Relaxed crystal structures

YOs2Ge2 (I4/mmm), relaxed in r2SCAN:
{"group": "I4/mmm", "cell": {"a": 4.235, "c": 9.892}, "sites": [["Y", "2a", 0, 0, 0], ["Os", "4d", 0, 0.5, 0.25], ["Ge", "4e", 0, 0, 0.3724]]}

YOs2Ge2 (I4/mmm), relaxed in PBEsol:
{"group": "I4/mmm", "cell": {"a": 4.186, "c": 9.948}, "sites": [["Y", "2a", 0, 0, 0], ["Os", "4d", 0, 0.5, 0.25], ["Ge", "4e", 0, 0, 0.3751]]}

YIrGe (Pnma), relaxed in r2SCAN:
{"group": "Pnma", "cell": {"a": 6.872, "b": 4.289, "c": 7.6}, "sites": [["Y", "4c", 0.0049, 0.25, 0.6919], ["Ir", "4c", 0.1597, 0.25, 0.0649], ["Ge", "4c", 0.2936, 0.25, 0.39]]}

YIr2Ge2 (P4/nmm), relaxed in r2SCAN:
{"group": "P4/nmm", "origin": 2, "cell": {"a": 4.195, "c": 10.07}, "sites": [["Y", "2c", 0.25, 0.25, 0.7473], ["Ir", "2a", 0.75, 0.25, 0], ["Ir", "2c", 0.25, 0.25, 0.3707], ["Ge", "2b", 0.75, 0.25, 0.5], ["Ge", "2c", 0.25, 0.25, 0.1321]]}

YOsGe (Pnma), relaxed in r2SCAN:
{"group": "Pnma", "cell": {"a": 7.02, "b": 4.37, "c": 7.314}, "sites": [["Y", "4c", -0.0104, 0.25, 0.6886], ["Os", "4c", 0.1571, 0.25, 0.0632], ["Ge", "4c", 0.2998, 0.25, 0.3902]]}

Y2Os3Ge5 (C2/c), relaxed in r2SCAN:
{"group": "C2/c", "cell": {"a": 11.264, "b": 12.232, "c": 5.942, "beta": 119.19}, "sites": [["Y", "8f", 0.2662, 0.3624, 0.2563], ["Os", "8f", 0.0981, 0.1456, 0.1299], ["Os", "4e", 0, 0.4963, 0.25], ["Ge", "4e", 0, -0.0122, 0.25], ["Ge", "4e", 0, 0.2945, 0.25], ["Ge", "4e", 0, 0.7262, 0.25], ["Ge", "8f", 0.329, 0.089, 0.3256]]}

Y2Ir3Ge5 (P4/mnc), relaxed in r2SCAN:
{"group": "P4/mnc", "cell": {"a": 11.013, "c": 5.78}, "sites": [["Y", "8h", 0.0663, 0.2342, 0], ["Ir", "8h", 0.3703, 0.36, 0], ["Ir", "4d", 0, 0.5, 0.25], ["Ge", "8g", 0.1791, 0.6791, 0.25], ["Ge", "4e", 0, 0, 0.2288], ["Ge", "8h", 0.1805, 0.4701, 0]]}

Y2Ir3Ge5 (P4mm), relaxed in r2SCAN:
{"group": "P4mm", "cell": {"a": 4.244, "c": 10.11}, "sites": [["Y", "1b", 0.5, 0.5, 0.25], ["Y", "1a", 0, 0, 0.757], ["Ir", "2c", 0.5, 0, 0.0136], ["Ir", "1a", 0, 0, 0.39], ["Ge", "1a", 0, 0, 0.15], ["Ge", "2c", 0.5, 0, 0.5023], ["Ge", "1b", 0.5, 0.5, 0.6555], ["Ge", "1b", 0.5, 0.5, 0.8923]]}
